Relaxed surfaces of ZrTaSb (I4/mmm)

Miller indices refer to the conventional cell with roughly a = 4.1 Å, c = 15.0 Å. A slab's termination, or an adsorbate's site, needn't be the most stable one. Unless it was free, the lattice is the bulk crystal's, which may come from another functional.

A (001) slab (2 Sb, 2 Ta and 2 Zr atoms), relaxed in RPBE:
6
Lattice="4.1556 0 0 0 4.1556 0 0 0 19.9398" pbc="T T F"
Zr 0 0 7.742
Sb 2.078 2.078 7.771
Ta 2.078 0 9.97
Ta 0 2.078 9.97
Zr 0 0 12.198
Sb 2.078 2.078 12.168

A (001) slab with H added as an adsorbate (1 H, 4 Sb, 4 Ta and 4 Zr atoms), relaxed in RPBE with the first 8 atoms held:
13
Lattice="4.1556 4.1556 0 -4.1556 4.1556 0 0 0 19.9398" pbc="T T F"
Zr 0 0 6.492
Sb -2.078 2.078 6.521
Sb 2.078 2.078 6.521
Zr 0 4.156 6.492
Ta 0 2.078 8.72
Ta -2.078 4.156 8.72
Ta 2.078 4.156 8.72
Ta 0 6.233 8.72
Sb -1.814 6.233 10.896
Sb 1.814 6.233 10.896
Zr 0 0.35 11.083
Zr 0 3.806 11.083
H 0 2.078 12.306

A (001) slab with H added as an adsorbate (1 H, 4 Sb, 4 Ta and 4 Zr atoms), relaxed in RPBE with the first 8 atoms held:
13
Lattice="4.1556 4.1556 0 -4.1556 4.1556 0 0 0 19.9398" pbc="T T F"
Zr 0 0 6.492
Sb -2.078 2.078 6.521
Sb 2.078 2.078 6.521
Zr 0 4.156 6.492
Ta 0 2.078 8.72
Ta -2.078 4.156 8.72
Ta 2.078 4.156 8.72
Ta 0 6.233 8.72
Sb -2.078 2.078 10.886
Sb 2.078 2.078 10.886
Zr 0 4.155 10.965
Zr 0 0 11.134
H 4.139 4.139 13.038
